Relaxed structures from a DFT study of these cases:
- O in place of one Ta atom 0.6 Å below the N-terminated ε-TaN(10-11) surface
- O in place of one Ta atom 0.9 Å below the N-terminated ε-TaN(10-11) surface
- O in place of one Ta atom 3.3 Å below the N-terminated ε-TaN(10-11) surface
- O in place of one Ta atom 3.7 Å below the N-terminated ε-TaN(10-11) surface

They can include metastable forms, forms that only their symmetry keeps from distorting, and reference structures, such as a clean host or a free molecule. Many lattices were held, and may come from another functional. Learned potentials proposed many of the starting structures, and made any amorphous part.

A slab (45 N, 1 O and 44 Ta atoms), relaxed in rev-vdW-DF2 with the first 33 atoms held:
90
Lattice="9.488 0 0 -3.4012 8.8574 0 0 0 25.2" pbc="T T F"
N 0.359 2.33 5.5
N 5.551 5.282 5.5
N 1.255 8.235 5.5
Ta 6.535 0.306 6.053
Ta 2.239 3.258 6.053
Ta -2.057 6.211 6.053
Ta 0.359 0.523 6.462
N 7.238 2.316 6.462
Ta 5.551 3.475 6.462
N 2.942 5.268 6.462
Ta 1.254 6.428 6.462
N -1.355 8.221 6.462
Ta 3.671 0.74 6.87
Ta -0.625 3.692 6.87
Ta 4.566 6.645 6.87
N 3.864 2.828 7.423
N -0.433 5.78 7.423
N 4.759 8.732 7.423
N 5.551 0.68 7.949
N 1.254 3.633 7.949
N 6.446 6.585 7.949
Ta 7.431 1.608 8.502
Ta 3.134 4.561 8.502
Ta -1.162 7.513 8.502
N 2.942 0.666 8.91
Ta 1.254 1.825 8.91
N -1.355 3.619 8.91
Ta 6.446 4.778 8.91
N 3.837 6.571 8.91
Ta 2.15 7.73 8.91
Ta 4.566 2.043 9.318
Ta 0.27 4.995 9.318
Ta 5.462 7.948 9.318
N -0.432 1.182 9.87
N 4.766 4.127 9.884
N 0.468 7.082 9.874
N 6.444 1.985 10.409
N 2.15 4.93 10.401
N -2.144 7.879 10.399
Ta 8.325 2.921 10.958
Ta 4.037 5.864 10.954
Ta -0.262 8.815 10.952
Ta 2.158 3.119 11.347
Ta 6.441 0.174 11.35
N 3.842 1.964 11.375
N -0.458 4.927 11.365
Ta -2.146 6.078 11.36
N 4.728 7.881 11.35
Ta 0.274 0.396 11.756
Ta 5.471 3.356 11.81
Ta 1.164 6.296 11.777
N 0.475 2.485 12.307
N 5.671 5.436 12.349
N 1.36 8.381 12.315
N 3.047 6.222 12.83
N 2.156 0.307 12.853
N 7.348 3.307 12.871
Ta 4.026 1.239 13.435
Ta -0.251 4.213 13.428
Ta 4.934 7.181 13.396
N 9.03 0.329 13.764
Ta 7.355 1.484 13.792
N 4.739 3.27 13.839
Ta 3.045 4.411 13.786
N 0.433 6.218 13.843
Ta -1.28 7.364 13.808
Ta 1.164 1.681 14.207
Ta 2.081 7.583 14.212
Ta 6.388 4.718 14.356
N 5.668 0.817 14.739
N 1.37 3.751 14.738
N 6.514 6.776 14.715
N 3.034 1.485 15.348
N -1.198 4.507 15.303
N 3.976 7.477 15.294
Ta 4.9 2.619 15.905
Ta 5.95 8.531 15.905
Ta 0.647 5.585 15.968
N 0.373 1.74 16.184
Ta 8.12 2.7 16.172
N 5.421 4.531 16.218
Ta 3.803 5.603 16.178
N 1.493 7.611 16.266
Ta -0.518 8.355 16.43
Ta 6.408 0.111 16.524
Ta 2.067 3.005 16.533
N 6.468 1.989 17.125
N 2.197 4.882 17.14
O -0.487 6.464 17.202
N -2.249 8.322 17.263

A slab (45 N, 1 O and 44 Ta atoms), relaxed in rev-vdW-DF2 with the first 33 atoms held:
90
Lattice="9.488 0 0 -3.4012 8.8574 0 0 0 25.2" pbc="T T F"
N 0.359 2.33 5.5
N 5.551 5.282 5.5
N 1.255 8.235 5.5
Ta 6.535 0.306 6.053
Ta 2.239 3.258 6.053
Ta -2.057 6.211 6.053
Ta 0.359 0.523 6.462
N 7.238 2.316 6.462
Ta 5.551 3.475 6.462
N 2.942 5.268 6.462
Ta 1.254 6.428 6.462
N -1.355 8.221 6.462
Ta 3.671 0.74 6.87
Ta -0.625 3.692 6.87
Ta 4.566 6.645 6.87
N 3.864 2.828 7.423
N -0.433 5.78 7.423
N 4.759 8.732 7.423
N 5.551 0.68 7.949
N 1.254 3.633 7.949
N 6.446 6.585 7.949
Ta 7.431 1.608 8.502
Ta 3.134 4.561 8.502
Ta -1.162 7.513 8.502
N 2.942 0.666 8.91
Ta 1.254 1.825 8.91
N -1.355 3.619 8.91
Ta 6.446 4.778 8.91
N 3.837 6.571 8.91
Ta 2.15 7.73 8.91
Ta 4.566 2.043 9.318
Ta 0.27 4.995 9.318
Ta 5.462 7.948 9.318
N -0.431 1.18 9.872
N 4.766 4.129 9.883
N 0.467 7.084 9.871
N 6.442 1.985 10.408
N 2.153 4.929 10.398
N -2.145 7.878 10.403
Ta 8.321 2.916 10.95
Ta 4.04 5.867 10.956
Ta -0.268 8.812 10.958
Ta 2.16 3.121 11.347
Ta 6.439 0.176 11.352
N 3.841 1.963 11.369
N -0.461 4.929 11.355
Ta -2.148 6.082 11.377
N 4.728 7.883 11.355
Ta 0.278 0.389 11.764
Ta 5.467 3.36 11.808
Ta 1.174 6.299 11.762
N 0.469 2.485 12.297
N 1.361 8.384 12.319
N 5.663 5.445 12.358
N 3.048 6.233 12.834
N 2.153 0.3 12.864
N 7.339 3.296 12.864
Ta 4.025 1.251 13.422
Ta -0.274 4.205 13.404
Ta 4.926 7.198 13.413
N 9.029 0.335 13.797
Ta 7.339 1.471 13.794
N 4.739 3.279 13.836
Ta 3.048 4.422 13.786
N 0.455 6.2 13.759
Ta -1.267 7.348 13.882
Ta 1.155 1.696 14.187
Ta 2.069 7.578 14.233
Ta 6.373 4.729 14.356
N 1.368 3.772 14.734
N 6.47 6.799 14.743
N 5.653 0.813 14.755
N 3.021 1.577 15.282
N -1.233 4.434 15.251
N 3.966 7.5 15.309
Ta 0.714 5.545 15.822
Ta 4.901 2.614 15.922
O -0.82 6.736 15.913
Ta 5.989 8.569 15.949
N 0.345 1.757 16.142
Ta 8.101 2.703 16.177
N 5.418 4.542 16.231
Ta 3.816 5.625 16.191
Ta -0.369 8.648 16.327
N 1.5 7.548 16.368
Ta 6.377 0.114 16.558
Ta 2.038 3.016 16.565
N 6.469 2.01 17.14
N 2.19 4.882 17.144
N -2.031 8.542 17.256

A slab (45 N, 1 O and 44 Ta atoms), relaxed in rev-vdW-DF2 with the first 33 atoms held:
90
Lattice="9.488 0 0 -3.4012 8.8574 0 0 0 25.2" pbc="T T F"
N 0.359 2.33 5.5
N 5.551 5.282 5.5
N 1.255 8.235 5.5
Ta 6.535 0.306 6.053
Ta 2.239 3.258 6.053
Ta -2.057 6.211 6.053
Ta 0.359 0.523 6.462
N 7.238 2.316 6.462
Ta 5.551 3.475 6.462
N 2.942 5.268 6.462
Ta 1.254 6.428 6.462
N -1.355 8.221 6.462
Ta 3.671 0.74 6.87
Ta -0.625 3.692 6.87
Ta 4.566 6.645 6.87
N 3.864 2.828 7.423
N -0.433 5.78 7.423
N 4.759 8.732 7.423
N 5.551 0.68 7.949
N 1.254 3.633 7.949
N 6.446 6.585 7.949
Ta 7.431 1.608 8.502
Ta 3.134 4.561 8.502
Ta -1.162 7.513 8.502
N 2.942 0.666 8.91
Ta 1.254 1.825 8.91
N -1.355 3.619 8.91
Ta 6.446 4.778 8.91
N 3.837 6.571 8.91
Ta 2.15 7.73 8.91
Ta 4.566 2.043 9.318
Ta 0.27 4.995 9.318
Ta 5.462 7.948 9.318
N -0.433 1.183 9.869
N 4.767 4.128 9.882
N 0.467 7.081 9.873
N 6.444 1.984 10.411
N 2.152 4.929 10.403
N -2.144 7.882 10.397
Ta -0.262 8.818 10.947
Ta 8.321 2.918 10.959
Ta 4.039 5.861 10.954
N 4.73 7.879 11.349
Ta 6.442 0.172 11.353
N 3.846 1.971 11.367
Ta 2.161 3.126 11.363
N -0.463 4.923 11.364
Ta -2.149 6.079 11.356
Ta 0.272 0.399 11.755
Ta 5.472 3.361 11.812
Ta 1.167 6.291 11.77
N 0.465 2.49 12.313
N 1.362 8.378 12.312
N 5.674 5.437 12.351
N 2.154 0.324 12.826
N 3.049 6.222 12.839
N 7.339 3.292 12.884
Ta 4.041 1.255 13.417
Ta -0.275 4.205 13.433
Ta 4.931 7.179 13.392
N 9.029 0.322 13.78
Ta 7.337 1.467 13.806
Ta 3.055 4.421 13.809
N 0.427 6.209 13.798
Ta -1.259 7.379 13.789
N 4.753 3.286 13.854
Ta 1.157 1.681 14.197
Ta 2.064 7.588 14.214
Ta 6.38 4.714 14.373
N 6.532 6.767 14.691
N 5.643 0.796 14.773
N 1.372 3.775 14.75
N 3.036 1.589 15.261
N 3.985 7.487 15.258
N -1.203 4.519 15.365
Ta 0.712 5.515 15.831
Ta 4.957 2.579 15.921
Ta 6.09 8.445 15.883
N 0.419 1.664 16.212
Ta 8.154 2.655 16.191
N 1.308 7.493 16.216
Ta -0.379 8.605 16.208
N 5.428 4.526 16.271
Ta 3.869 5.69 16.356
Ta 2.082 3.022 16.559
Ta 3.029 8.756 16.669
N 6.558 1.89 17.118
N -1.963 8.014 17.096
N 2.174 4.897 17.154
O 3.784 7.367 17.744

A slab (45 N, 1 O and 44 Ta atoms), relaxed in rev-vdW-DF2 with the first 33 atoms held:
90
Lattice="9.488 0 0 -3.4012 8.8574 0 0 0 25.2" pbc="T T F"
N 0.359 2.33 5.5
N 5.551 5.282 5.5
N 1.255 8.235 5.5
Ta 6.535 0.306 6.053
Ta 2.239 3.258 6.053
Ta -2.057 6.211 6.053
Ta 0.359 0.523 6.462
N 7.238 2.316 6.462
Ta 5.551 3.475 6.462
N 2.942 5.268 6.462
Ta 1.254 6.428 6.462
N -1.355 8.221 6.462
Ta 3.671 0.74 6.87
Ta -0.625 3.692 6.87
Ta 4.566 6.645 6.87
N 3.864 2.828 7.423
N -0.433 5.78 7.423
N 4.759 8.732 7.423
N 5.551 0.68 7.949
N 1.254 3.633 7.949
N 6.446 6.585 7.949
Ta 7.431 1.608 8.502
Ta 3.134 4.561 8.502
Ta -1.162 7.513 8.502
N 2.942 0.666 8.91
Ta 1.254 1.825 8.91
N -1.355 3.619 8.91
Ta 6.446 4.778 8.91
N 3.837 6.571 8.91
Ta 2.15 7.73 8.91
Ta 4.566 2.043 9.318
Ta 0.27 4.995 9.318
Ta 5.462 7.948 9.318
N -0.428 1.178 9.878
N 4.762 4.135 9.871
N 0.468 7.082 9.879
N 6.446 1.978 10.4
N 2.147 4.93 10.409
N -2.145 7.889 10.405
Ta 8.333 2.913 10.951
Ta 4.03 5.87 10.951
Ta -0.265 8.819 10.954
Ta 6.439 0.171 11.354
N 3.838 1.98 11.361
Ta 2.147 3.125 11.366
N -0.456 4.92 11.373
Ta -2.132 6.09 11.369
N 4.731 7.88 11.367
Ta 0.274 0.4 11.778
Ta 5.471 3.358 11.756
Ta 1.162 6.294 11.787
N 0.47 2.479 12.344
N 5.662 5.443 12.312
N 1.358 8.384 12.312
N 2.181 0.339 12.845
N 7.347 3.276 12.838
N 3.051 6.228 12.851
Ta 4.03 1.292 13.413
Ta -0.264 4.206 13.439
Ta 4.939 7.171 13.415
N 9.001 0.326 13.784
Ta 7.324 1.473 13.804
N 4.747 3.3 13.776
Ta 3.036 4.435 13.837
N 0.42 6.231 13.842
Ta -1.251 7.386 13.85
Ta 6.365 4.642 14.199
Ta 2.065 7.585 14.221
Ta 1.181 1.673 14.275
N 5.612 0.81 14.735
N 1.319 3.796 14.798
N 6.537 6.674 14.776
N 3.095 1.822 15.26
N -1.276 4.514 15.299
N 3.96 7.544 15.293
O -1.814 8.752 15.299
Ta 4.897 2.686 15.841
Ta 0.628 5.641 15.934
Ta 5.771 8.545 15.98
Ta 8.044 2.69 16.26
N 5.577 4.623 16.274
Ta 3.795 5.673 16.26
N 1.476 7.463 16.317
N 0.316 1.751 16.384
Ta 6.257 0.093 16.527
Ta 2.076 3.064 16.552
Ta 7.101 5.944 16.612
N 6.357 1.981 17.158
N 2.171 4.936 17.174
N 6.07 7.347 17.462

A slab (45 N, 1 O and 44 Ta atoms), relaxed in rev-vdW-DF2 with the first 33 atoms held:
90
Lattice="9.488 0 0 -3.4012 8.8574 0 0 0 25.2" pbc="T T F"
N 0.359 2.33 5.5
N 5.551 5.282 5.5
N 1.255 8.235 5.5
Ta 6.535 0.306 6.053
Ta 2.239 3.258 6.053
Ta -2.057 6.211 6.053
Ta 0.359 0.523 6.462
N 7.238 2.316 6.462
Ta 5.551 3.475 6.462
N 2.942 5.268 6.462
Ta 1.254 6.428 6.462
N -1.355 8.221 6.462
Ta 3.671 0.74 6.87
Ta -0.625 3.692 6.87
Ta 4.566 6.645 6.87
N 3.864 2.828 7.423
N -0.433 5.78 7.423
N 4.759 8.732 7.423
N 5.551 0.68 7.949
N 1.254 3.633 7.949
N 6.446 6.585 7.949
Ta 7.431 1.608 8.502
Ta 3.134 4.561 8.502
Ta -1.162 7.513 8.502
N 2.942 0.666 8.91
Ta 1.254 1.825 8.91
N -1.355 3.619 8.91
Ta 6.446 4.778 8.91
N 3.837 6.571 8.91
Ta 2.15 7.73 8.91
Ta 4.566 2.043 9.318
Ta 0.27 4.995 9.318
Ta 5.462 7.948 9.318
N -0.431 1.178 9.873
N 4.762 4.134 9.875
N 0.469 7.083 9.88
N 6.445 1.98 10.401
N 2.15 4.934 10.41
N -2.14 7.886 10.403
Ta 8.327 2.918 10.946
Ta 4.03 5.87 10.955
Ta -0.256 8.823 10.956
Ta 6.442 0.172 11.354
N 3.841 1.974 11.365
Ta 2.151 3.124 11.353
N -0.455 4.925 11.367
Ta -2.132 6.096 11.389
N 4.73 7.876 11.368
Ta 0.281 0.393 11.761
Ta 5.468 3.354 11.77
Ta 1.171 6.301 11.791
N 0.463 2.481 12.307
N 5.656 5.443 12.326
N 1.365 8.387 12.319
N 7.345 3.28 12.839
N 2.168 0.32 12.859
N 3.053 6.219 12.864
Ta 4.038 1.287 13.425
Ta -0.268 4.212 13.415
Ta 4.936 7.167 13.425
N 9.037 0.306 13.757
Ta 7.361 1.467 13.785
N 4.76 3.281 13.816
Ta 3.042 4.407 13.836
N 0.438 6.233 13.843
Ta -1.253 7.374 13.809
Ta 1.159 1.683 14.206
Ta 6.338 4.653 14.221
Ta 2.083 7.594 14.246
N 5.659 0.833 14.762
N 1.303 3.777 14.777
N 6.56 6.747 14.792
N 3.036 1.743 15.185
N -1.281 4.543 15.257
N 3.963 7.535 15.335
Ta 0.641 5.619 15.927
Ta 5.845 8.538 15.927
Ta 4.922 2.626 15.971
Ta 8.263 2.698 16.149
Ta 3.764 5.649 16.226
N 0.485 1.575 16.28
N 5.557 4.66 16.292
N 1.495 7.377 16.277
Ta 2.089 2.993 16.51
Ta 6.147 0.169 16.607
Ta 7.172 5.988 16.605
N 6.709 2.138 17.075
O 4.524 1.067 17.237
N 2.185 4.863 17.159
N 6.352 7.488 17.464

A slab (45 N, 1 O and 44 Ta atoms), relaxed in rev-vdW-DF2 with the first 33 atoms held:
90
Lattice="9.488 0 0 -3.4012 8.8574 0 0 0 25.2" pbc="T T F"
N 0.359 2.33 5.5
N 5.551 5.282 5.5
N 1.255 8.235 5.5
Ta 6.535 0.306 6.053
Ta 2.239 3.258 6.053
Ta -2.057 6.211 6.053
Ta 0.359 0.523 6.462
N 7.238 2.316 6.462
Ta 5.551 3.475 6.462
N 2.942 5.268 6.462
Ta 1.254 6.428 6.462
N -1.355 8.221 6.462
Ta 3.671 0.74 6.87
Ta -0.625 3.692 6.87
Ta 4.566 6.645 6.87
N 3.864 2.828 7.423
N -0.433 5.78 7.423
N 4.759 8.732 7.423
N 5.551 0.68 7.949
N 1.254 3.633 7.949
N 6.446 6.585 7.949
Ta 7.431 1.608 8.502
Ta 3.134 4.561 8.502
Ta -1.162 7.513 8.502
N 2.942 0.666 8.91
Ta 1.254 1.825 8.91
N -1.355 3.619 8.91
Ta 6.446 4.778 8.91
N 3.837 6.571 8.91
Ta 2.15 7.73 8.91
Ta 4.566 2.043 9.318
Ta 0.27 4.995 9.318
Ta 5.462 7.948 9.318
N -0.43 1.181 9.874
N 4.764 4.131 9.875
N 0.467 7.082 9.881
N 6.444 1.978 10.406
N 2.149 4.934 10.405
N -2.14 7.888 10.404
Ta 4.033 5.87 10.945
Ta 8.329 2.919 10.955
Ta -0.264 8.822 10.956
Ta 6.433 0.166 11.347
N 3.837 1.972 11.371
Ta 2.152 3.128 11.357
N -0.451 4.92 11.379
Ta -2.124 6.093 11.384
N 4.73 7.883 11.354
Ta 0.284 0.403 11.762
Ta 5.469 3.353 11.774
Ta 1.161 6.291 11.789
N 0.474 2.491 12.325
N 5.666 5.442 12.316
N 1.352 8.377 12.312
N 3.057 6.228 12.835
N 2.163 0.322 12.876
N 7.345 3.282 12.851
Ta 4.027 1.263 13.43
Ta -0.259 4.211 13.448
Ta 4.95 7.173 13.387
N 9.037 0.323 13.752
Ta 7.341 1.465 13.796
N 4.745 3.292 13.807
Ta 3.039 4.437 13.821
Ta -1.253 7.369 13.819
N 0.435 6.211 13.866
Ta 1.163 1.698 14.236
Ta 6.358 4.666 14.227
Ta 2.069 7.56 14.217
N 5.625 0.801 14.743
N 1.332 3.805 14.804
N 6.549 6.741 14.757
N 3.977 7.525 15.234
N 3.071 1.692 15.286
N -1.278 4.483 15.317
Ta 4.903 2.688 15.851
Ta 5.796 8.573 15.912
Ta 0.628 5.619 16.031
Ta 8.091 2.615 16.187
Ta 3.755 5.666 16.226
N 0.404 1.646 16.295
N 5.556 4.663 16.274
N 1.63 7.393 16.366
Ta 6.352 0.061 16.49
Ta 2.097 3.014 16.529
Ta 7.17 6.025 16.662
N 6.41 1.973 17.117
N 2.217 4.876 17.2
N 6.204 7.484 17.442
O -0.637 5.767 17.565

A slab (45 N, 1 O and 44 Ta atoms), relaxed in rev-vdW-DF2 with the first 33 atoms held:
90
Lattice="9.488 0 0 -3.4012 8.8574 0 0 0 25.2" pbc="T T F"
N 0.359 2.33 5.5
N 5.551 5.282 5.5
N 1.255 8.235 5.5
Ta 6.535 0.306 6.053
Ta 2.239 3.258 6.053
Ta -2.057 6.211 6.053
Ta 0.359 0.523 6.462
N 7.238 2.316 6.462
Ta 5.551 3.475 6.462
N 2.942 5.268 6.462
Ta 1.254 6.428 6.462
N -1.355 8.221 6.462
Ta 3.671 0.74 6.87
Ta -0.625 3.692 6.87
Ta 4.566 6.645 6.87
N 3.864 2.828 7.423
N -0.433 5.78 7.423
N 4.759 8.732 7.423
N 5.551 0.68 7.949
N 1.254 3.633 7.949
N 6.446 6.585 7.949
Ta 7.431 1.608 8.502
Ta 3.134 4.561 8.502
Ta -1.162 7.513 8.502
N 2.942 0.666 8.91
Ta 1.254 1.825 8.91
N -1.355 3.619 8.91
Ta 6.446 4.778 8.91
N 3.837 6.571 8.91
Ta 2.15 7.73 8.91
Ta 4.566 2.043 9.318
Ta 0.27 4.995 9.318
Ta 5.462 7.948 9.318
N -0.437 1.185 9.87
N 4.763 4.128 9.875
N 0.467 7.078 9.869
N 6.444 1.979 10.402
N 2.15 4.915 10.411
N -2.147 7.887 10.414
Ta 8.316 2.929 10.949
Ta 4.038 5.864 10.949
Ta -0.274 8.821 10.961
Ta 6.446 0.167 11.346
Ta -2.158 6.072 11.333
N 3.861 1.969 11.361
Ta 2.149 3.1 11.361
N -0.466 4.937 11.381
N 4.729 7.872 11.352
Ta 0.266 0.418 11.765
Ta 5.459 3.346 11.781
Ta 1.175 6.285 11.787
N 0.432 2.519 12.31
N 5.673 5.445 12.32
N 1.367 8.371 12.297
N 2.104 0.472 12.754
N 7.328 3.282 12.837
N 3.076 6.232 12.833
Ta 3.982 1.241 13.419
Ta -0.266 4.217 13.433
Ta 4.946 7.165 13.416
N 9.05 0.307 13.797
Ta 7.367 1.478 13.794
N 4.722 3.247 13.818
Ta 3.041 4.426 13.808
N 0.566 6.057 13.818
Ta 1.163 1.693 14.168
Ta 6.337 4.637 14.236
Ta 2.037 7.534 14.236
O 0.129 8.335 14.453
N 5.68 0.829 14.752
N 1.366 3.733 14.769
N 6.525 6.727 14.796
N 2.992 1.634 15.319
N -1.261 4.57 15.308
N 3.932 7.502 15.272
Ta 4.955 2.616 15.902
Ta 0.713 5.544 15.858
Ta 5.855 8.572 15.868
Ta 8.186 2.701 16.203
Ta 3.879 5.641 16.218
N 0.435 1.654 16.278
N 5.599 4.594 16.295
Ta -0.215 8.61 16.325
Ta 6.408 0.119 16.534
Ta -2.223 6.075 16.459
N 1.483 7.492 16.461
Ta 2.048 3.031 16.577
N -1.994 7.994 17.002
N 6.546 2.027 17.109
N 2.261 4.923 17.129

A slab (45 N, 1 O and 44 Ta atoms), relaxed in rev-vdW-DF2 with the first 33 atoms held:
90
Lattice="9.488 0 0 -3.4012 8.8574 0 0 0 25.2" pbc="T T F"
N 0.359 2.33 5.5
N 5.551 5.282 5.5
N 1.255 8.235 5.5
Ta 6.535 0.306 6.053
Ta 2.239 3.258 6.053
Ta -2.057 6.211 6.053
Ta 0.359 0.523 6.462
N 7.238 2.316 6.462
Ta 5.551 3.475 6.462
N 2.942 5.268 6.462
Ta 1.254 6.428 6.462
N -1.355 8.221 6.462
Ta 3.671 0.74 6.87
Ta -0.625 3.692 6.87
Ta 4.566 6.645 6.87
N 3.864 2.828 7.423
N -0.433 5.78 7.423
N 4.759 8.732 7.423
N 5.551 0.68 7.949
N 1.254 3.633 7.949
N 6.446 6.585 7.949
Ta 7.431 1.608 8.502
Ta 3.134 4.561 8.502
Ta -1.162 7.513 8.502
N 2.942 0.666 8.91
Ta 1.254 1.825 8.91
N -1.355 3.619 8.91
Ta 6.446 4.778 8.91
N 3.837 6.571 8.91
Ta 2.15 7.73 8.91
Ta 4.566 2.043 9.318
Ta 0.27 4.995 9.318
Ta 5.462 7.948 9.318
N -0.434 1.188 9.872
N 4.765 4.13 9.869
N 0.484 7.083 9.857
N 6.444 1.979 10.401
N 2.15 4.923 10.413
N -2.195 7.915 10.374
Ta 8.317 2.916 10.954
Ta 4.036 5.87 10.955
Ta -0.289 8.827 10.987
Ta -2.15 6.07 11.341
Ta 6.468 0.181 11.366
N 3.862 1.983 11.354
Ta 2.152 3.111 11.375
N -0.458 4.857 11.375
N 4.743 7.877 11.364
Ta 0.29 0.429 11.778
Ta 5.47 3.359 11.774
Ta 1.16 6.284 11.823
O -0.664 7.156 12.112
N 0.443 2.514 12.327
N 5.679 5.45 12.324
N 1.406 8.417 12.339
N 2.14 0.513 12.823
N 7.341 3.284 12.85
N 3.082 6.245 12.841
Ta 4.029 1.262 13.402
Ta 4.951 7.176 13.425
Ta -0.242 4.219 13.451
N 9.06 0.309 13.808
Ta 7.372 1.478 13.805
N 4.729 3.263 13.812
Ta 3.053 4.441 13.819
N 0.594 6.099 13.893
Ta 1.173 1.69 14.204
Ta 6.35 4.628 14.239
Ta 2.073 7.595 14.223
N 5.673 0.839 14.763
N 1.386 3.736 14.794
N 6.529 6.713 14.782
N 3.042 1.532 15.294
N -1.239 4.566 15.327
N 3.939 7.5 15.291
Ta 4.966 2.616 15.886
Ta 0.714 5.589 15.863
Ta 5.857 8.574 15.885
Ta 8.186 2.693 16.215
Ta 3.905 5.64 16.228
N 0.445 1.669 16.299
N 5.624 4.579 16.297
N 1.354 7.586 16.287
Ta -0.342 8.654 16.356
Ta 6.41 0.124 16.541
Ta -2.253 6.059 16.464
Ta 2.104 3.024 16.583
N 6.55 2.019 17.121
N 2.265 4.938 17.116
N -2.051 7.954 17.064

A slab (45 N, 1 O and 44 Ta atoms), relaxed in rev-vdW-DF2 with the first 33 atoms held:
90
Lattice="9.488 0 0 -3.4012 8.8574 0 0 0 25.2" pbc="T T F"
N 0.359 2.33 5.5
N 5.551 5.282 5.5
N 1.255 8.235 5.5
Ta 6.535 0.306 6.053
Ta 2.239 3.258 6.053
Ta -2.057 6.211 6.053
Ta 0.359 0.523 6.462
N 7.238 2.316 6.462
Ta 5.551 3.475 6.462
N 2.942 5.268 6.462
Ta 1.254 6.428 6.462
N -1.355 8.221 6.462
Ta 3.671 0.74 6.87
Ta -0.625 3.692 6.87
Ta 4.566 6.645 6.87
N 3.864 2.828 7.423
N -0.433 5.78 7.423
N 4.759 8.732 7.423
N 5.551 0.68 7.949
N 1.254 3.633 7.949
N 6.446 6.585 7.949
Ta 7.431 1.608 8.502
Ta 3.134 4.561 8.502
Ta -1.162 7.513 8.502
N 2.942 0.666 8.91
Ta 1.254 1.825 8.91
N -1.355 3.619 8.91
Ta 6.446 4.778 8.91
N 3.837 6.571 8.91
Ta 2.15 7.73 8.91
Ta 4.566 2.043 9.318
Ta 0.27 4.995 9.318
Ta 5.462 7.948 9.318
N -0.429 1.18 9.875
N 4.761 4.13 9.872
N 0.465 7.077 9.869
N 6.447 1.973 10.404
N 2.147 4.926 10.405
N -2.143 7.877 10.418
Ta 4.031 5.867 10.949
Ta 8.326 2.919 10.952
Ta -0.276 8.823 10.961
N 3.849 1.975 11.344
Ta -2.157 6.066 11.336
Ta 6.435 0.161 11.356
Ta 2.152 3.115 11.354
N -0.467 4.936 11.377
N 4.729 7.875 11.353
Ta 0.29 0.398 11.774
Ta 5.468 3.351 11.769
Ta 1.161 6.29 11.8
N 0.455 2.507 12.307
N 5.664 5.442 12.32
N 1.339 8.37 12.319
N 2.152 0.361 12.821
N 7.34 3.282 12.837
N 3.061 6.237 12.833
Ta 4.016 1.251 13.371
Ta -0.255 4.236 13.427
Ta 4.935 7.161 13.418
N 9.048 0.303 13.787
Ta 7.355 1.468 13.786
N 4.735 3.258 13.8
Ta 3.054 4.428 13.791
N 0.464 6.181 13.839
Ta 1.173 1.682 14.169
Ta 6.336 4.65 14.231
Ta 2.022 7.567 14.2
N 5.655 0.824 14.741
N 1.372 3.771 14.766
N 6.466 6.695 14.804
N 3.043 1.569 15.23
N -1.269 4.526 15.288
N 3.898 7.51 15.262
Ta 5.857 8.532 15.841
Ta 4.966 2.611 15.864
Ta 0.663 5.515 15.918
Ta 8.183 2.641 16.18
Ta 3.901 5.641 16.194
N 1.272 7.578 16.246
N 0.456 1.653 16.259
N 5.607 4.564 16.294
Ta -0.37 8.712 16.283
Ta 6.381 0.105 16.52
Ta 2.137 3.013 16.543
Ta -2.252 5.974 16.57
N -2.037 7.94 16.982
N 6.549 1.985 17.109
N 2.299 4.916 17.103
O -0.582 5.595 17.509

A slab (45 N, 1 O and 44 Ta atoms), relaxed in rev-vdW-DF2 with the first 33 atoms held:
90
Lattice="9.488 0 0 -3.4012 8.8574 0 0 0 25.2" pbc="T T F"
N 0.359 2.33 5.5
N 5.551 5.282 5.5
N 1.255 8.235 5.5
Ta 6.535 0.306 6.053
Ta 2.239 3.258 6.053
Ta -2.057 6.211 6.053
Ta 0.359 0.523 6.462
N 7.238 2.316 6.462
Ta 5.551 3.475 6.462
N 2.942 5.268 6.462
Ta 1.254 6.428 6.462
N -1.355 8.221 6.462
Ta 3.671 0.74 6.87
Ta -0.625 3.692 6.87
Ta 4.566 6.645 6.87
N 3.864 2.828 7.423
N -0.433 5.78 7.423
N 4.759 8.732 7.423
N 5.551 0.68 7.949
N 1.254 3.633 7.949
N 6.446 6.585 7.949
Ta 7.431 1.608 8.502
Ta 3.134 4.561 8.502
Ta -1.162 7.513 8.502
N 2.942 0.666 8.91
Ta 1.254 1.825 8.91
N -1.355 3.619 8.91
Ta 6.446 4.778 8.91
N 3.837 6.571 8.91
Ta 2.15 7.73 8.91
Ta 4.566 2.043 9.318
Ta 0.27 4.995 9.318
Ta 5.462 7.948 9.318
N -0.43 1.18 9.878
N 4.761 4.137 9.879
N 0.464 7.082 9.88
N 6.46 1.985 10.355
N 2.155 4.918 10.391
N -2.141 7.886 10.41
Ta 8.313 2.92 10.958
Ta 4.04 5.866 10.951
Ta -0.239 8.852 11.035
N 3.781 2.007 11.242
Ta 6.416 0.143 11.359
Ta 2.141 3.112 11.352
N -0.464 4.915 11.363
Ta -2.147 6.079 11.355
N 4.721 7.868 11.364
Ta 0.251 0.391 11.791
Ta 5.398 3.303 11.83
Ta 1.175 6.264 11.771
N 0.472 2.473 12.343
N 5.655 5.45 12.323
N 1.345 8.251 12.295
O 5.772 1.537 12.647
N 2.1 0.343 12.832
N 7.392 3.337 12.865
N 3.057 6.242 12.86
Ta -0.247 4.21 13.432
Ta 4.925 7.181 13.425
N 9.04 0.339 13.848
Ta 3.073 4.454 13.828
N 0.447 6.222 13.821
Ta -1.231 7.418 13.802
Ta 7.358 1.497 13.87
N 4.756 3.4 13.873
Ta 1.227 1.642 14.24
Ta 6.385 4.689 14.222
Ta 2.046 7.65 14.208
N 1.374 3.758 14.77
N 6.568 6.77 14.76
N 5.713 0.77 14.911
N -1.229 4.565 15.323
N 3.944 7.492 15.32
N 3.05 1.625 15.573
Ta 4.957 2.622 15.775
Ta 0.657 5.616 15.893
Ta 5.864 8.557 15.911
Ta 3.89 5.654 16.245
Ta -0.427 8.582 16.227
N 0.401 1.694 16.32
Ta 8.158 2.719 16.276
N 5.638 4.636 16.269
N 1.328 7.594 16.283
Ta 6.416 0.087 16.619
Ta 2.007 3.107 16.584
Ta -2.206 6.05 16.555
N 6.482 2.001 17.129
N 2.227 5.011 17.136
N -2.073 7.936 17.154
